Relaxed point defects in Sc3NiSi3 (Pnma)

Each is one defect in a periodic cell, named by the atoms that it adds and removes. Nearby atoms may have rearranged, and its site needn't be the most stable one. Unless it was free, the lattice is the bulk crystal's, which may come from another functional.

One Sc vacancy (Ni12Sc35Si36, net moment 0.8 μB), relaxed in r2SCAN:
83
Lattice="0 0 9.9772 11.6378 0 0 0 11.9521 0" pbc="T T T"
Si 2.063 6.972 0.048
Si 2.065 2.974 0.124
Si 2.065 10.97 0.124
Sc 6.951 0.996 0.79
Sc 6.955 4.986 0.792
Sc 6.955 8.958 0.792
Ni 9.552 2.996 1.148
Ni 9.541 6.972 1.132
Ni 9.552 10.948 1.148
Sc 0.315 4.958 1.194
Sc 0.315 8.986 1.194
Sc 0.313 0.996 1.286
Sc 3.529 0.996 1.649
Sc 3.507 4.952 1.624
Sc 3.507 8.992 1.624
Si 5.331 2.995 1.967
Si 5.307 6.972 1.977
Si 5.331 10.949 1.967
Si 7.692 2.994 2.502
Si 1.873 6.972 2.458
Si 7.69 6.972 2.508
Si 7.692 10.95 2.502
Si 1.86 2.906 2.601
Si 1.86 11.038 2.601
Si 11.134 2.988 3.027
Si 11.127 6.972 2.995
Si 11.134 10.956 3.027
Sc 9.309 0.996 3.364
Sc 9.345 4.975 3.394
Sc 9.345 8.969 3.394
Sc 6.122 0.996 3.804
Ni 3.797 3.013 3.846
Sc 6.135 4.984 3.804
Ni 3.717 6.972 3.848
Sc 6.135 8.96 3.804
Ni 3.797 10.931 3.846
Sc 1.129 5.031 4.182
Sc 1.129 8.914 4.182
Si 7.885 2.986 4.927
Si 7.886 6.972 4.932
Si 7.885 10.958 4.927
Si 3.706 0.996 4.98
Si 3.752 4.987 5.046
Si 3.752 8.958 5.046
Sc 10.506 2.967 5.788
Sc 10.501 6.972 5.793
Sc 10.506 10.977 5.788
Ni 7.944 0.996 6.118
Ni 7.911 4.975 6.124
Ni 7.911 8.969 6.124
Sc 5.501 2.983 6.163
Sc 5.499 6.972 6.181
Sc 5.501 10.961 6.163
Sc 2.285 2.953 6.496
Sc 2.285 10.991 6.496
Sc 2.296 6.972 6.6
Si 0.505 0.996 7.04
Si 0.509 4.961 6.957
Si 0.509 8.983 6.957
Si 3.927 0.996 7.412
Si 9.773 0.996 7.525
Si 3.93 4.963 7.471
Si 9.773 4.972 7.489
Si 3.93 8.981 7.471
Si 9.773 8.972 7.489
Si 6.322 0.996 7.989
Si 6.308 4.973 7.996
Si 6.308 8.971 7.996
Sc 8.119 2.989 8.388
Sc 8.117 6.972 8.364
Sc 8.119 10.955 8.388
Sc 11.347 2.981 8.805
Ni 2.078 4.964 8.84
Sc 11.323 6.972 8.79
Ni 2.078 8.98 8.84
Sc 11.347 10.964 8.805
Ni 2.11 0.996 8.855
Sc 4.659 2.965 9.169
Sc 4.682 6.972 9.175
Sc 4.659 10.979 9.169
Si 9.585 0.996 9.938
Si 9.577 4.979 9.913
Si 9.577 8.965 9.913

One Ni vacancy (Ni11Sc36Si36, net moment 2.9 μB), relaxed in r2SCAN:
83
Lattice="0 0 9.9772 11.6378 0 0 0 11.9521 0" pbc="T T T"
Si 2.076 2.96 0.076
Si 2.066 6.972 0.056
Si 2.076 10.984 0.076
Sc 6.961 0.996 0.797
Sc 6.952 4.986 0.799
Sc 6.952 8.959 0.799
Ni 9.548 2.987 1.136
Ni 9.545 6.972 1.139
Ni 9.548 10.957 1.136
Sc 0.337 0.996 1.179
Sc 0.322 4.984 1.189
Sc 0.322 8.96 1.189
Sc 3.527 0.996 1.604
Sc 3.515 4.985 1.617
Sc 3.515 8.959 1.617
Si 5.324 2.993 1.985
Si 5.318 6.972 1.984
Si 5.324 10.951 1.985
Si 1.871 2.996 2.487
Si 7.688 2.993 2.501
Si 1.869 6.972 2.49
Si 7.69 6.972 2.508
Si 1.871 10.948 2.487
Si 7.688 10.951 2.501
Si 11.137 2.99 3.003
Si 11.137 6.972 3.015
Si 11.137 10.954 3.003
Sc 9.327 0.996 3.367
Sc 9.337 4.98 3.382
Sc 9.337 8.964 3.382
Sc 6.129 0.996 3.8
Sc 6.134 4.981 3.809
Sc 6.134 8.963 3.809
Ni 3.722 2.983 3.86
Ni 3.728 6.972 3.856
Ni 3.722 10.961 3.86
Sc 1.154 0.996 4.176
Sc 1.129 4.981 4.204
Sc 1.129 8.963 4.204
Si 7.877 2.986 4.923
Si 7.882 6.972 4.928
Si 7.877 10.958 4.923
Si 3.757 0.996 5.072
Si 3.751 4.976 5.055
Si 3.751 8.968 5.055
Sc 10.488 3.001 5.772
Sc 10.504 6.972 5.786
Sc 10.488 10.943 5.772
Ni 7.902 0.996 6.109
Ni 7.909 4.98 6.125
Ni 7.909 8.964 6.125
Sc 5.503 2.98 6.175
Sc 5.501 6.972 6.172
Sc 5.503 10.964 6.175
Sc 2.294 2.966 6.625
Sc 2.3 6.972 6.603
Sc 2.294 10.978 6.625
Si 0.415 0.996 6.85
Si 0.496 4.98 6.958
Si 0.496 8.964 6.958
Si 3.96 0.996 7.542
Si 9.745 0.996 7.474
Si 3.951 4.981 7.473
Si 9.763 4.984 7.495
Si 3.951 8.963 7.473
Si 9.763 8.96 7.495
Si 6.327 0.996 7.984
Si 6.325 4.985 7.996
Si 6.325 8.959 7.996
Sc 8.116 2.988 8.373
Sc 8.12 6.972 8.375
Sc 8.116 10.956 8.373
Sc 11.309 3.004 8.786
Ni 2.09 4.958 8.843
Sc 11.322 6.972 8.789
Ni 2.09 8.986 8.843
Sc 11.309 10.94 8.786
Sc 4.72 3.014 9.192
Sc 4.69 6.972 9.181
Sc 4.72 10.931 9.192
Si 9.601 0.996 9.906
Si 9.577 4.981 9.919
Si 9.577 8.963 9.919

One Si vacancy (Ni12Sc36Si35, net moment 0.5 μB), relaxed in r2SCAN:
83
Lattice="0 0 9.9772 11.6378 0 0 0 11.9521 0" pbc="T T T"
Si 2.094 2.974 0.034
Si 2.094 10.97 0.034
Si 2.069 6.972 0.063
Sc 6.954 0.996 0.792
Sc 6.954 4.978 0.792
Sc 6.954 8.966 0.792
Ni 9.556 2.986 1.139
Ni 9.55 6.972 1.14
Ni 9.556 10.958 1.139
Sc 0.29 0.996 1.211
Sc 0.32 4.988 1.182
Sc 0.32 8.956 1.182
Sc 3.505 0.996 1.603
Sc 3.518 4.973 1.577
Sc 3.518 8.971 1.577
Si 5.318 2.991 1.975
Si 5.311 6.972 1.979
Si 5.318 10.953 1.975
Si 1.873 2.987 2.476
Si 7.691 2.99 2.5
Si 1.884 6.972 2.488
Si 7.686 6.972 2.503
Si 1.873 10.958 2.476
Si 7.691 10.954 2.5
Si 11.137 2.994 3.011
Si 11.148 6.972 3.014
Si 11.137 10.95 3.011
Sc 9.325 0.996 3.389
Sc 9.338 4.985 3.385
Sc 9.338 8.959 3.385
Sc 6.115 0.996 3.795
Ni 3.728 2.991 3.835
Sc 6.126 4.975 3.802
Sc 6.126 8.969 3.802
Ni 3.728 10.954 3.835
Ni 3.732 6.972 3.865
Sc 1.17 0.996 4.199
Sc 1.151 4.971 4.195
Sc 1.151 8.974 4.195
Si 7.892 2.993 4.92
Si 7.884 6.972 4.928
Si 7.892 10.951 4.92
Si 3.757 0.996 5.045
Si 3.758 4.963 5.059
Si 3.758 8.981 5.059
Sc 10.509 2.99 5.781
Sc 10.515 6.972 5.788
Sc 10.509 10.954 5.781
Ni 7.938 0.996 6.103
Ni 7.914 4.979 6.124
Ni 7.914 8.965 6.124
Sc 5.522 2.942 6.166
Sc 5.505 6.972 6.18
Sc 5.522 11.002 6.166
Sc 2.307 2.919 6.632
Sc 2.321 6.972 6.611
Sc 2.307 11.025 6.632
Si 0.472 0.996 6.967
Si 0.519 4.968 6.966
Si 0.519 8.976 6.966
Si 9.761 0.996 7.489
Si 3.955 4.924 7.484
Si 9.771 4.978 7.494
Si 3.955 9.021 7.484
Si 9.771 8.966 7.494
Si 6.324 0.996 7.955
Si 6.324 4.968 7.997
Si 6.324 8.976 7.997
Sc 8.116 2.977 8.374
Sc 8.115 6.972 8.372
Sc 8.116 10.967 8.374
Sc 11.322 2.987 8.796
Ni 2.084 4.985 8.842
Sc 11.329 6.972 8.788
Ni 2.084 8.959 8.842
Sc 11.322 10.957 8.796
Ni 1.83 0.996 8.914
Sc 4.719 2.903 9.167
Sc 4.685 6.972 9.164
Sc 4.719 11.041 9.167
Si 9.577 0.996 9.914
Si 9.577 4.981 9.917
Si 9.577 8.963 9.917
